Relaxed crystal structures

Y2ScPt7P3 (I-4m2), relaxed in r2SCAN:
{"group": "I-4m2", "cell": {"a": 4.06, "c": 26.872}, "sites": [["Y", "4e", 0, 0, 0.167], ["Sc", "2a", 0, 0, 0], ["Pt", "2b", 0, 0, 0.5], ["Pt", "4e", 0, 0, 0.2911], ["Pt", "4f", 0, 0.5, 0.0748], ["Pt", "4f", 0, 0.5, 0.5754], ["P", "2c", 0, 0.5, 0.25], ["P", "4e", 0, 0, 0.3775]]}

TaWPt2 (I-4m2), relaxed in r2SCAN:
{"group": "I-4m2", "cell": {"a": 3.991, "c": 8.027}, "sites": [["Ta", "2a", 0, 0, 0], ["Pt", "2b", 0, 0, 0.5], ["W", "2c", 0, 0.5, 0.25], ["Pt", "2d", 0, 0.5, 0.75]]}

TaWPt2 (P4/mmm), relaxed in r2SCAN:
{"group": "P4/mmm", "cell": {"a": 3.907, "c": 4.106}, "sites": [["Ta", "1a", 0, 0, 0], ["W", "1c", 0.5, 0.5, 0], ["Pt", "2e", 0, 0.5, 0.5]]}

WIrPt2 (I-4m2), relaxed in r2SCAN:
{"group": "I-4m2", "cell": {"a": 3.915, "c": 7.803}, "sites": [["Ir", "2a", 0, 0, 0], ["Pt", "2b", 0, 0, 0.5], ["W", "2c", 0, 0.5, 0.25], ["Pt", "2d", 0, 0.5, 0.75]]}

V2W2IrPt3 (I-4m2), relaxed in r2SCAN:
{"group": "I-4m2", "cell": {"a": 3.824, "c": 15.876}, "sites": [["Ir", "2a", 0, 0, 0], ["Pt", "2b", 0, 0, 0.5], ["V", "4f", 0, 0.5, 0.1241], ["W", "4f", 0, 0.5, 0.6221], ["Pt", "4e", 0, 0, 0.2501]]}

VW5Ir2Pt4 (I-4m2), relaxed in r2SCAN:
{"group": "I-4m2", "cell": {"a": 3.847, "c": 24.158}, "sites": [["V", "2a", 0, 0, 0], ["W", "2b", 0, 0, 0.5], ["Ir", "4f", 0, 0.5, 0.0808], ["Pt", "4f", 0, 0.5, 0.5811], ["W", "4e", 0, 0, 0.1635], ["W", "4e", 0, 0, 0.6646], ["Pt", "2c", 0, 0.5, 0.25], ["Pt", "2d", 0, 0.5, 0.75]]}
